Relaxed point defects in TaZn2AgNa2O6 (C2/m)

Each is one defect in a periodic cell, named by the atoms that it adds and removes. Nearby atoms may have rearranged, and its site needn't be the most stable one. Unless it was free, the lattice is the bulk crystal's, which may come from another functional.

Ag in place of one Ta atom (Ag9Na16O48Ta7Zn16, charge -3, atomic moments summing to 1 μB), relaxed in r2SCAN:
96
Lattice="-10.8109 0 0.0538 1.8344 9.2361 -5.5163 1.8344 -9.2361 -5.5163" pbc="T T T"
O -0.933 -1.497 -9.91
O -3.369 -0.002 -9.861
O 1.787 -0.006 -9.876
O -0.93 1.489 -9.907
O -6.182 -1.772 -9.775
O -6.155 1.786 -9.742
Na 2.785 -1.581 -8.373
Ag -5.48 0.002 -8.358
Na 0.04 -2.983 -8.265
Na -2.67 -1.594 -8.257
Ag 0.043 -0.004 -8.285
Na -8.022 1.575 -8.318
Na -2.67 1.591 -8.255
Na 0.041 2.98 -8.263
Na -5.319 -3.078 -8.195
Na -5.31 3.085 -8.178
O -7.038 -6.04 -6.631
O -1.715 -6.046 -6.617
O -4.581 -4.597 -6.582
O 0.792 -4.546 -6.594
O -7.064 -3.108 -6.599
O -1.696 -3.097 -6.6
O -4.373 -1.456 -6.628
O 1.052 -1.475 -6.645
O -1.886 -0.003 -6.587
O -4.367 1.462 -6.617
O 1.053 1.471 -6.644
O -7.064 3.105 -6.592
O -1.694 3.088 -6.594
O 0.791 4.536 -6.588
O -4.581 4.599 -6.573
O -7.043 6.033 -6.634
O -1.727 6.027 -6.617
O -7.284 -0.002 -6.54
Zn -0.762 -7.761 -5.57
Zn -0.756 7.754 -5.581
Zn -3.569 -6.151 -5.492
Ta -6.283 -4.622 -5.483
Ta -0.856 -4.624 -5.506
Zn -3.573 -3.086 -5.494
Zn 1.835 -3.074 -5.519
Zn -6.258 -1.527 -5.512
Zn -0.884 -1.528 -5.476
Ta -3.571 -0.002 -5.493
Ta 1.835 -0.002 -5.52
Zn -6.259 1.524 -5.509
Zn -0.882 1.522 -5.475
Zn -3.569 3.081 -5.488
Zn 1.834 3.069 -5.517
Ta -6.285 4.619 -5.479
Ta -0.859 4.617 -5.5
Zn -3.572 6.146 -5.492
Zn 1.829 6.231 -5.538
Zn -6.383 -7.759 -5.407
Zn -8.971 -6.236 -5.449
Zn -6.38 7.757 -5.415
O -5.415 -6.03 -4.365
O -0.098 -6.039 -4.351
O -2.559 -4.604 -4.41
O -7.931 -4.539 -4.393
O -5.447 -3.091 -4.39
O -0.078 -3.109 -4.392
O -2.774 -1.466 -4.369
O -5.255 -0.001 -4.399
O 0.143 -0.002 -4.446
O -2.767 1.451 -4.358
O -5.445 3.092 -4.385
O -0.077 3.103 -4.385
O -7.931 4.54 -4.389
O -2.559 4.592 -4.401
O -5.426 6.041 -4.368
O -0.103 6.036 -4.354
O -8.194 -1.474 -4.341
O -8.193 1.47 -4.34
Ag 0.918 -4.621 -2.762
Na -1.831 -3.087 -2.804
Na -1.821 3.072 -2.791
Ag 0.918 4.616 -2.761
Ag -4.488 -4.619 -2.734
Na -7.181 -2.981 -2.722
Na -4.472 -1.592 -2.728
Na 0.884 -1.58 -2.669
Ag -7.184 -0.001 -2.699
Na -4.471 1.588 -2.728
Na 0.885 1.576 -2.666
Na -7.18 2.98 -2.72
Ag -4.488 4.616 -2.734
Ag -1.661 -0.005 -2.628
O -0.984 -1.788 -1.244
O -0.959 1.765 -1.211
O -6.212 -1.493 -1.077
O -8.928 0 -1.11
O -3.774 -0.003 -1.122
O -6.21 1.493 -1.073
Ta -5.405 -0.003 0.025
Ag 0.001 -0.002 -0.002

Zn in place of one O atom (Ag8Na16O47Ta8Zn17, charge +2), loosely relaxed in r2SCAN:
96
Lattice="-10.8109 0 0.0538 1.8344 9.2361 -5.5163 1.8344 -9.2361 -5.5163" pbc="T T T"
O -3.417 0.024 -10.075
O -0.976 -1.557 -9.907
O -6.396 -1.513 -9.888
O 2.022 0.036 -9.936
O -0.942 1.458 -9.891
Na 0.022 -3.01 -8.273
Na -2.745 -1.58 -8.273
Na 2.68 -1.613 -8.286
Ag -5.699 0.29 -8.333
Na -2.734 1.597 -8.295
Ag -8.052 -4.676 -8.167
Na -5.424 -2.951 -8.184
Ag -0.013 0.024 -8.246
Na 2.644 1.663 -8.231
Na 0.022 3.025 -8.25
Ag -8.036 4.595 -8.19
Na -5.278 3.233 -7.807
O 0.728 -4.567 -6.659
O 0.965 -1.462 -6.656
O -4.482 -1.417 -6.666
O -1.624 -6.146 -6.608
O -7.158 -3.253 -6.601
O -1.763 -3.149 -6.634
O -7.319 -0.047 -6.553
O -1.933 -0.031 -6.643
O -4.371 1.532 -6.561
O 1.023 1.482 -6.593
O -1.64 3.101 -6.569
O 0.836 4.603 -6.573
O -1.69 6.034 -6.635
O -4.614 -4.653 -6.499
O -7.094 3.155 -6.458
O -7.116 6.051 -6.53
O -6.938 -6.328 -6.436
O -4.582 4.71 -6.403
Zn -3.484 -6.165 -5.594
Zn 1.615 -6.028 -5.6
Zn 1.787 -3.094 -5.552
Ta -3.595 -0.004 -5.551
Zn -3.494 6.13 -5.562
Ta 1.741 9.065 -5.598
Zn -0.867 -7.706 -5.469
Ta -0.933 -4.581 -5.506
Zn -3.596 -3.056 -5.535
Zn -6.293 -1.516 -5.519
Zn -0.904 -1.519 -5.511
Ta 1.803 -0.02 -5.515
Zn -6.278 1.542 -5.462
Zn -0.885 1.489 -5.526
Ta -0.837 4.565 -5.468
Zn -0.905 7.629 -5.504
Zn -6.289 7.678 -5.451
Ta -3.498 9.181 -5.466
Ta -6.257 -4.596 -5.423
Zn -8.939 3.06 -5.444
Zn -3.53 3.086 -5.421
Zn -8.968 6.037 -5.406
Ta -6.274 4.664 -5.303
Zn -7.267 -7.166 -4.453
O -8.063 -4.739 -4.463
O -0.097 -6.063 -4.373
O -2.604 -4.643 -4.438
O -5.564 -3.087 -4.376
O -0.106 -3.147 -4.411
O -8.231 -1.552 -4.392
O -2.801 -1.508 -4.434
O -5.237 0.027 -4.413
O 0.122 -0.011 -4.427
O -2.711 1.437 -4.382
O -2.498 4.587 -4.37
O -0.066 6.137 -4.426
O -8.16 1.405 -4.301
O -5.438 3.15 -4.295
O 0.002 3.166 -4.328
O -7.959 4.599 -4.254
O -5.577 6.171 -4.252
O -5.635 -5.99 -4.119
Ag -7.044 -0.144 -2.896
Na -1.802 -3.049 -2.752
Na 0.905 -1.675 -2.814
Na -4.455 -1.619 -2.761
Ag -1.809 0.038 -2.762
Na -4.416 1.586 -2.77
Na 0.872 1.571 -2.799
Ag -4.427 4.634 -2.759
Ag -4.41 -4.609 -2.736
Na -7.222 -3.031 -2.667
Na -7.145 3.037 -2.72
Na -1.789 3.023 -2.747
O -0.87 -1.498 -1.196
O -6.205 -1.418 -1.159
O -6.006 1.512 -1.186
O -9.215 -0.12 -1.109
O -3.638 -0.073 -1.026
O -0.687 1.521 -0.985
Zn -7.825 1.157 -0.758

Zn in place of one O atom (Ag8Na16O47Ta8Zn17, charge +4), loosely relaxed in r2SCAN:
96
Lattice="-10.8109 0 0.0538 1.8344 9.2361 -5.5163 1.8344 -9.2361 -5.5163" pbc="T T T"
O -0.978 -1.474 -9.895
O -3.393 0.044 -9.917
O 1.968 0.021 -9.906
O -0.94 1.485 -9.908
O -6.309 -1.08 -9.608
Ag -2.598 -4.539 -8.265
Na -2.691 -1.566 -8.266
Ag -8.048 -4.613 -8.166
Na 0.04 -3.001 -8.236
Na -5.411 -2.913 -8.241
Na 2.684 -1.556 -8.186
Ag 0.03 0.011 -8.188
Ag -5.361 0.255 -8.246
Na -2.564 1.64 -8.172
Na 0.033 3.027 -8.24
Ag -8.066 4.551 -8.18
Na 2.642 1.581 -8.088
Na -5.311 3.167 -8.078
O -4.408 1.46 -6.701
O -1.674 -6.137 -6.591
O 0.785 -4.597 -6.619
O -7.139 -3.214 -6.584
O -1.683 -3.15 -6.614
O -4.423 -1.464 -6.624
O -1.893 -0.007 -6.622
O -1.682 3.108 -6.562
O 0.749 4.565 -6.628
O -1.694 6.111 -6.602
O -4.623 -4.61 -6.508
O 0.991 -1.406 -6.537
O -7.114 3.116 -6.483
O -4.648 4.667 -6.533
O -7.188 6.102 -6.515
O 1.174 -7.73 -6.361
O -6.966 -6.393 -6.413
O 1.053 1.497 -6.397
O -7.336 0.019 -6.303
Zn -6.205 -1.519 -5.65
Zn 1.826 -6.038 -5.634
Zn -3.508 -3.087 -5.599
Zn 1.765 5.959 -5.569
Ta 1.694 9.02 -5.573
Zn -3.534 -6.127 -5.533
Ta -0.885 -4.633 -5.464
Zn 1.766 -3.098 -5.505
Zn -0.858 -1.549 -5.502
Ta -3.507 -0.023 -5.484
Zn -0.872 1.522 -5.51
Zn -6.183 1.559 -5.523
Zn -3.575 3.106 -5.483
Ta -0.897 4.602 -5.497
Zn -3.57 6.144 -5.528
Zn -6.219 7.735 -5.497
Zn -0.865 -7.671 -5.422
Ta -6.25 -4.538 -5.392
Zn -8.99 3.094 -5.388
Ta -6.274 4.662 -5.413
Zn -0.97 7.659 -5.373
Ta -9.026 -0.027 -5.227
Zn -6.139 -7.595 -4.985
O -0.05 -6.095 -4.359
O -7.977 -4.782 -4.409
O -2.574 -4.621 -4.425
O -0.09 -3.176 -4.372
O -2.779 -1.502 -4.407
O -5.166 0.11 -4.427
O -2.754 1.503 -4.426
O -2.586 4.659 -4.427
O -0.026 6.133 -4.419
O -5.607 -3.068 -4.334
O 0.007 -0.016 -4.319
O -5.455 3.18 -4.339
O -0.086 3.242 -4.305
O -8.012 4.615 -4.343
O -5.568 6.158 -4.326
O -5.419 -5.983 -4.191
O -8.365 -1.599 -4.241
O -8.32 1.334 -3.863
Ag -6.724 -0.598 -3.046
Na -1.796 -3.073 -2.765
Na -4.505 1.642 -2.754
Na 0.45 1.679 -2.828
Na -1.924 3.131 -2.783
Ag -4.387 -4.562 -2.706
Na -7.335 -3.168 -2.689
Na -4.337 -1.693 -2.7
Na 0.848 -1.691 -2.723
Ag -1.901 0.029 -2.7
Na -7.074 3.313 -2.734
Zn -8.049 1.174 -1.918
O -0.822 -1.601 -1.101
O -6.243 -1.463 -1.058
O -3.682 -0.016 -1.069
O -6.236 1.456 -1.15
O -9.193 -0.059 -0.956
Ta -5.332 0.012 0.016

Zn in place of one O atom (Ag8Na16O47Ta8Zn17, charge -2), loosely relaxed in r2SCAN:
96
Lattice="-10.8109 0 0.0538 1.8344 9.2361 -5.5163 1.8344 -9.2361 -5.5163" pbc="T T T"
Ta 3.653 -0.004 -11.024
O -1.002 -1.469 -9.963
O 1.823 0.006 -9.97
O -1.014 1.433 -9.937
O -6.54 -1.458 -9.832
O -6.537 1.453 -9.835
Zn -4.081 -0.008 -9.631
Na 0.063 -3.055 -8.271
Na -5.3 -2.88 -8.313
Na 2.656 -1.587 -8.282
Ag 0.009 -0.014 -8.301
Na 2.654 1.587 -8.29
Na -5.291 2.892 -8.312
Na 0.073 3.033 -8.264
Ag -7.954 -4.561 -8.212
Na -2.553 -1.801 -8.209
Na -2.546 1.774 -8.193
Ag -7.944 4.559 -8.205
Ag -2.676 4.701 -8.161
Ag -2.669 -4.738 -8.148
Ag -5.608 0.017 -7.807
O -4.639 -4.576 -6.665
O -7.028 -6.129 -6.573
O -1.615 -6.086 -6.593
O 0.865 -4.637 -6.59
O -1.547 -3.153 -6.616
O -7.09 -3.057 -6.577
O 1.006 -1.489 -6.592
O -1.819 -0.002 -6.641
O 1.019 1.495 -6.59
O -7.075 3.06 -6.571
O -1.528 3.138 -6.622
O -4.631 4.613 -6.647
O 0.864 4.645 -6.592
O -7.034 6.132 -6.571
O -1.636 6.066 -6.609
O -4.182 -1.637 -6.546
O -7.395 -0.003 -6.546
O -4.165 1.648 -6.537
Zn -5.961 -7.566 -5.711
Ta -3.553 -0.004 -5.683
Zn -5.982 7.594 -5.748
Zn -0.913 -7.762 -5.567
Zn -8.956 -6.194 -5.457
Zn -3.503 -6.142 -5.511
Ta -6.222 -4.571 -5.525
Ta -0.796 -4.616 -5.491
Zn -0.901 -1.541 -5.455
Ta 1.766 0.002 -5.496
Zn -8.958 3.095 -5.451
Ta -6.226 4.59 -5.509
Ta -0.807 4.609 -5.503
Zn -3.516 6.139 -5.533
Zn -8.974 6.195 -5.459
Zn -0.924 7.74 -5.533
Zn -8.957 -3.092 -5.448
Zn -3.548 -3.095 -5.366
Zn -6.341 1.516 -5.354
Zn -0.903 1.538 -5.448
Zn -6.342 -1.51 -5.347
Zn -3.564 3.092 -5.332
O -5.237 0.002 -4.544
O -7.937 -4.632 -4.429
O -2.543 -4.591 -4.442
O -5.47 -3.069 -4.387
O -2.682 -1.422 -4.386
O 0.141 0.002 -4.4
O -2.679 1.415 -4.375
O -5.471 3.069 -4.384
O -7.945 4.63 -4.431
O -2.539 4.577 -4.441
O -0.09 -6.06 -4.328
O -5.325 -5.854 -4.343
O -0.019 -3.152 -4.34
O -8.184 -1.462 -4.308
O -8.178 1.454 -4.302
O -0.01 3.155 -4.345
O -5.343 5.844 -4.311
O -0.1 6.066 -4.34
Na -7.165 -3.053 -2.787
Na -4.406 -1.532 -2.847
Na -4.422 1.508 -2.849
Na -7.168 3.07 -2.778
Na -1.77 -3.016 -2.73
Na 0.838 -1.641 -2.749
Ag -1.776 -0.008 -2.702
Na 0.845 1.634 -2.739
Na -1.762 3.01 -2.729
Ag -7.383 0.025 -2.529
O -6.04 -1.6 -1.361
O -6.019 1.641 -1.336
O -9.424 -0.021 -1.209
O -0.948 -1.531 -1.095
O -3.83 -0.001 -1.134
O -0.924 1.536 -1.102
Ta -5.533 0.002 -0.094

Zn in place of one O atom (Ag8Na16O47Ta8Zn17, charge +3, atomic moments summing to 0.6 μB), loosely relaxed in r2SCAN:
96
Lattice="-10.8109 0 0.0538 1.8344 9.2361 -5.5163 1.8344 -9.2361 -5.5163" pbc="T T T"
O -0.982 -1.481 -9.898
O -3.397 0.062 -9.918
O -0.926 1.483 -9.881
O -6.354 -1.411 -9.751
O 2.037 0.047 -9.832
Ag -2.588 -4.559 -8.271
Na -2.69 -1.569 -8.263
Ag -5.514 0.2 -8.281
Ag -8.06 -4.63 -8.165
Na -5.38 -2.958 -8.228
Na 0.033 -2.998 -8.242
Na 2.679 -1.582 -8.176
Ag 0.035 -0.003 -8.188
Na -2.605 1.632 -8.195
Na 0.026 3.032 -8.25
Ag 2.713 4.589 -8.231
Na 2.653 1.6 -8.102
Na -5.321 3.156 -8.072
O -4.441 -1.421 -6.659
O -4.375 1.484 -6.658
O -1.674 -6.122 -6.595
O -4.604 -4.603 -6.551
O 0.775 -4.592 -6.606
O -7.14 -3.213 -6.6
O -1.702 -3.139 -6.611
O -1.875 -0.001 -6.624
O -1.653 3.117 -6.573
O 0.778 4.63 -6.599
O -4.632 4.676 -6.555
O -1.708 6.09 -6.629
O -6.929 -6.326 -6.509
O 0.995 -1.385 -6.536
O -7.102 3.12 -6.51
O -7.161 6.102 -6.539
O 1.156 -7.713 -6.381
O 1.09 1.522 -6.378
O -7.296 0.024 -6.289
Zn -3.552 -3.088 -5.565
Zn -6.205 -1.558 -5.618
Ta -3.551 -9.2 -5.467
Zn -3.583 -6.145 -5.511
Zn 1.75 -6.061 -5.525
Ta -6.269 -4.622 -5.465
Ta -0.914 -4.615 -5.479
Zn 1.761 -3.093 -5.521
Zn -0.851 -1.535 -5.497
Ta -3.507 -0.007 -5.51
Zn -0.857 1.527 -5.504
Zn -6.147 1.561 -5.533
Zn -3.559 3.1 -5.484
Zn 1.822 3.157 -5.501
Ta -0.892 4.62 -5.504
Ta -6.269 4.667 -5.451
Zn -3.571 6.157 -5.527
Zn -6.237 7.722 -5.475
Ta 1.713 9.065 -5.518
Zn -0.872 -7.679 -5.437
Zn 1.793 6.065 -5.429
Zn -0.986 7.669 -5.411
Ta -9.002 -0.004 -5.207
Zn -6.526 -7.656 -4.778
O -0.072 -6.089 -4.353
O -7.979 -4.769 -4.427
O -2.587 -4.631 -4.417
O -0.102 -3.172 -4.369
O -5.564 -3.117 -4.394
O -2.778 -1.514 -4.434
O -5.13 0.092 -4.397
O -2.713 1.493 -4.413
O -5.434 3.165 -4.373
O -7.989 4.598 -4.357
O -2.582 4.654 -4.428
O -0.066 6.166 -4.417
O -5.441 -6.048 -4.262
O -8.351 -1.617 -4.259
O 0.032 -0.006 -4.319
O -0.077 3.254 -4.313
O -5.536 6.134 -4.332
O -8.288 1.279 -3.806
Ag -6.74 -0.575 -3.038
Na -1.79 -3.047 -2.752
Na -4.461 1.637 -2.756
Na 0.5 1.689 -2.811
Na -1.889 3.124 -2.771
Na -7.049 3.29 -2.788
Ag -4.436 -4.592 -2.735
Na -7.295 -3.176 -2.742
Na -4.34 -1.685 -2.708
Na 0.855 -1.67 -2.716
Ag -1.906 0.039 -2.711
Zn -7.976 1.214 -1.798
O -6.14 1.468 -1.187
O -0.852 -1.499 -1.115
O -6.24 -1.448 -1.062
O -3.65 -0.021 -1.005
O -9.165 -0.027 -0.924

Zn in place of one O atom (Ag8Na16O47Ta8Zn17, charge -1, atomic moments summing to 0.7 μB), loosely relaxed in r2SCAN:
96
Lattice="-10.8109 0 0.0538 1.8344 9.2361 -5.5163 1.8344 -9.2361 -5.5163" pbc="T T T"
Ta -7.127 -0.002 -10.966
O 1.844 0.001 -10.021
O -6.492 -1.452 -9.855
O -1.07 -1.437 -9.915
O -1.1 1.427 -9.9
O -6.5 1.452 -9.856
Zn -4.068 -0.009 -9.512
Na 0.073 -3.055 -8.255
Na -5.313 -2.9 -8.275
Na 2.673 -1.609 -8.298
Ag 0.051 0.003 -8.303
Na 2.67 1.606 -8.298
Na -5.319 2.903 -8.275
Na 0.067 3.049 -8.256
Ag -7.956 -4.572 -8.217
Ag -7.958 4.565 -8.216
Ag -2.693 -4.689 -8.143
Na -2.557 -1.799 -8.146
Na -2.576 1.798 -8.144
Ag -2.697 4.685 -8.146
Ag -5.619 0.003 -7.758
O -1.866 -0.001 -6.67
O -7.039 -6.153 -6.587
O -1.646 -6.128 -6.575
O 0.855 -4.657 -6.578
O -4.626 -4.645 -6.615
O -1.554 -3.185 -6.619
O -7.071 -3.106 -6.571
O 0.974 -1.509 -6.608
O -7.458 -0.003 -6.625
O 0.974 1.505 -6.61
O -7.072 3.106 -6.567
O -1.558 3.179 -6.62
O -4.628 4.645 -6.617
O 0.853 4.653 -6.584
O -1.65 6.12 -6.579
O -7.041 6.152 -6.587
O -4.218 -1.704 -6.481
O -4.223 1.702 -6.477
Zn -6.073 -7.699 -5.789
Zn -6.086 7.717 -5.815
Ta -3.579 -0.002 -5.707
Zn -0.803 -7.706 -5.582
Zn -0.818 7.701 -5.565
Zn -8.933 -6.189 -5.489
Zn -3.525 -6.141 -5.5
Ta -6.223 -4.632 -5.476
Ta -0.804 -4.615 -5.477
Zn -8.939 -3.1 -5.477
Zn -0.91 -1.536 -5.452
Ta 1.767 -0.001 -5.545
Zn -0.91 1.534 -5.451
Zn -8.941 3.1 -5.476
Ta -6.224 4.637 -5.475
Ta -0.808 4.612 -5.484
Zn -3.533 6.141 -5.496
Zn -8.943 6.187 -5.485
Zn -6.297 -1.567 -5.403
Zn -6.296 1.57 -5.399
Zn -3.547 -3.121 -5.31
Zn -3.549 3.119 -5.308
O -5.28 -0.002 -4.543
O -7.951 -4.652 -4.421
O -2.54 -4.61 -4.412
O -8.178 -1.47 -4.363
O -2.692 -1.416 -4.387
O 0.138 -0.001 -4.427
O -2.692 1.411 -4.387
O -8.179 1.469 -4.364
O -2.537 4.607 -4.411
O -7.952 4.654 -4.421
O -0.093 -6.102 -4.341
O -5.379 -5.962 -4.332
O -0.031 -3.167 -4.342
O -5.48 -3.131 -4.343
O -5.479 3.131 -4.342
O -0.028 3.164 -4.347
O -5.371 5.956 -4.327
O -0.089 6.095 -4.343
Na -7.187 -3.064 -2.782
Na -4.426 -1.562 -2.835
Na 0.868 -1.605 -2.787
Ag -7.183 0.007 -2.767
Na -4.423 1.562 -2.835
Na 0.872 1.6 -2.784
Na -7.183 3.067 -2.779
Na -1.764 -3.016 -2.724
Ag -1.765 -0.004 -2.743
Na -1.758 3.015 -2.725
O -6.108 -1.543 -1.281
O -6.1 1.549 -1.281
O -9.274 -0.009 -1.165
O -0.866 -1.515 -1.138
O -3.787 0.001 -1.13
O -0.856 1.513 -1.145
Ta -5.408 0.001 -0.079

Zn in place of one Ag atom (Ag7Na16O48Ta8Zn17, charge +1), loosely relaxed in r2SCAN:
96
Lattice="-10.8109 0 0.0538 1.8344 9.2361 -5.5163 1.8344 -9.2361 -5.5163" pbc="T T T"
O -6.338 -1.512 -9.904
O -0.948 -1.489 -9.892
O -3.406 0.014 -9.907
O 1.989 0.01 -9.935
O -6.312 1.454 -9.87
O -0.902 1.482 -9.902
Na -5.386 -3.03 -8.252
Na -2.659 -1.592 -8.251
Na 2.751 -1.605 -8.276
Ag 0.039 -0.026 -8.256
Na 2.753 1.565 -8.277
Na 0.068 -3.024 -8.245
Ag -5.344 -0.036 -8.249
Na -2.653 1.596 -8.248
Na -5.33 2.98 -8.248
Na 0.034 2.993 -8.243
Ag -2.65 4.616 -8.247
O -7.213 3.289 -6.845
O -7.197 5.969 -6.82
O 0.793 4.615 -6.651
O -7.086 -6.089 -6.569
O -4.579 -4.619 -6.58
O -7.087 -3.15 -6.565
O -4.367 -1.497 -6.6
O 1.031 -1.507 -6.599
O -7.295 0.017 -6.559
O -1.908 0.022 -6.597
O -4.415 1.472 -6.596
O 1.001 1.456 -6.632
O -1.701 3.142 -6.605
O -4.599 4.615 -6.577
O -1.698 6.094 -6.604
O -1.584 -6.11 -6.524
O 0.831 -4.618 -6.545
O -1.57 -3.115 -6.508
Zn 1.807 3.093 -5.561
Ta -6.319 4.62 -5.555
Zn 1.809 6.139 -5.558
Zn -6.267 -7.713 -5.48
Zn -0.861 -7.731 -5.473
Zn -3.565 -6.143 -5.468
Ta -6.266 -4.622 -5.462
Zn -3.567 -3.096 -5.46
Zn -6.269 -1.533 -5.476
Zn -0.873 -1.477 -5.512
Ta -3.577 -0.002 -5.49
Ta 1.831 -0.001 -5.516
Zn -6.279 1.488 -5.493
Zn -0.881 1.531 -5.503
Zn -3.581 3.092 -5.515
Ta -0.881 4.618 -5.507
Zn -3.577 6.14 -5.513
Zn -6.28 7.736 -5.499
Zn -0.877 7.707 -5.502
Zn -8.956 -6.15 -5.434
Ta -0.827 -4.621 -5.431
Zn -8.955 -3.094 -5.433
O -5.574 3.112 -4.476
O -5.563 6.11 -4.46
O -5.45 -6.099 -4.371
O -2.542 -4.618 -4.402
O -5.45 -3.143 -4.368
O -8.15 -1.459 -4.351
O -2.732 -1.48 -4.39
O -5.242 -0.023 -4.387
O 0.146 -0.024 -4.424
O -8.181 1.507 -4.386
O -2.784 1.487 -4.381
O -0.067 3.141 -4.406
O -7.977 4.614 -4.441
O -2.573 4.617 -4.391
O -0.066 6.089 -4.403
O -7.951 -4.623 -4.306
O 0.056 -5.995 -4.183
O 0.081 -3.311 -4.14
Na 0.914 -1.578 -2.761
Na 0.913 1.601 -2.761
Ag 0.914 4.615 -2.76
Zn -9.844 -4.631 -2.742
Na -7.166 -2.987 -2.732
Na -1.796 -2.997 -2.726
Na -4.486 -1.599 -2.728
Ag -7.183 0.028 -2.728
Ag -1.805 0.023 -2.734
Na -4.489 1.586 -2.729
Na -7.22 3.025 -2.739
Na -1.767 3.021 -2.728
Ag -4.489 4.613 -2.735
O -6.243 -1.479 -1.076
O -0.829 -1.464 -1.115
O -3.734 -0.016 -1.071
O -6.201 1.489 -1.086
O -0.805 1.499 -1.086
O -9.129 -0.018 -1.049
Ta -5.402 0 0.025
Ta -0.002 -0.004 -0.005

Zn in place of one Ta atom (Ag8Na16O48Ta7Zn17, charge -3), loosely relaxed in r2SCAN:
96
Lattice="-10.8109 0 0.0538 1.8344 9.2361 -5.5163 1.8344 -9.2361 -5.5163" pbc="T T T"
O -0.935 -1.5 -9.904
O -3.361 -0.002 -9.858
O 1.851 -0.003 -9.894
O -0.927 1.495 -9.909
O -6.245 -1.615 -9.831
O -6.242 1.61 -9.836
Na 2.779 -1.547 -8.372
Na 2.78 1.543 -8.374
Na 0.042 -2.988 -8.256
Na -2.659 -1.593 -8.259
Ag -5.425 -0.001 -8.329
Ag 0.085 -0.002 -8.3
Na -2.657 1.59 -8.261
Na 0.045 2.985 -8.258
Na -5.353 -3.028 -8.237
Na -5.351 3.024 -8.239
O -7.044 -6.038 -6.65
O -1.691 -6.066 -6.608
O -4.579 -4.603 -6.581
O 0.8 -4.587 -6.583
O -7.064 -3.107 -6.589
O -1.691 -3.116 -6.603
O -4.367 -1.466 -6.619
O 1.04 -1.483 -6.632
O -1.883 -0.001 -6.58
O -4.366 1.464 -6.618
O 1.04 1.48 -6.631
O -7.063 3.102 -6.591
O -1.69 3.113 -6.603
O -4.58 4.599 -6.582
O 0.799 4.584 -6.581
O -7.05 6.031 -6.648
O -1.691 6.065 -6.606
O -7.295 -0.003 -6.548
Zn -6.393 -7.781 -5.455
Zn -0.747 -7.787 -5.545
Zn 1.828 -6.266 -5.517
Zn -3.572 -6.164 -5.491
Ta -6.283 -4.636 -5.491
Ta -0.861 -4.635 -5.493
Zn -3.573 -3.091 -5.49
Zn 1.835 -3.09 -5.52
Zn -6.27 -1.53 -5.495
Zn -0.871 -1.53 -5.492
Ta -3.571 -0.002 -5.492
Ta 1.835 -0.002 -5.52
Zn -6.27 1.525 -5.496
Zn -0.871 1.527 -5.491
Zn -3.571 3.086 -5.49
Zn 1.835 3.085 -5.518
Ta -6.282 4.629 -5.491
Ta -0.86 4.631 -5.49
Zn -3.571 6.157 -5.491
Zn 1.835 6.26 -5.519
Zn -0.741 7.778 -5.543
Ta -3.57 9.23 -5.488
Zn -6.397 7.777 -5.447
O -5.45 -6.064 -4.373
O -7.938 -4.588 -4.399
O -2.556 -4.604 -4.397
O -5.45 -3.114 -4.382
O -0.077 -3.106 -4.395
O -8.184 -1.483 -4.355
O -2.776 -1.469 -4.367
O -5.26 -0.002 -4.405
O 0.151 -0.002 -4.44
O -8.181 1.479 -4.356
O -2.775 1.464 -4.366
O -5.45 3.11 -4.38
O -0.078 3.103 -4.393
O -7.938 4.581 -4.399
O -2.559 4.599 -4.398
O -5.453 6.063 -4.376
O -0.088 -6.04 -4.34
O -0.094 6.036 -4.336
Ag 0.915 -4.621 -2.761
Ag 0.916 4.618 -2.76
Ag -4.488 -4.617 -2.732
Na -7.184 -2.99 -2.729
Na -1.788 -3.027 -2.744
Na -4.485 -1.59 -2.722
Ag -7.22 -0.002 -2.689
Ag -1.709 -0.003 -2.661
Na -4.485 1.587 -2.721
Na -7.183 2.986 -2.73
Na -1.79 3.024 -2.744
Ag -4.49 4.616 -2.734
Na -9.919 -1.548 -2.616
Na -9.92 1.545 -2.613
O -0.894 -1.615 -1.156
O -0.897 1.607 -1.156
O -6.215 -1.5 -1.075
O -8.991 -0.005 -1.095
O -3.782 -0.002 -1.123
O -6.221 1.495 -1.07
Zn -10.806 -0.001 0.051
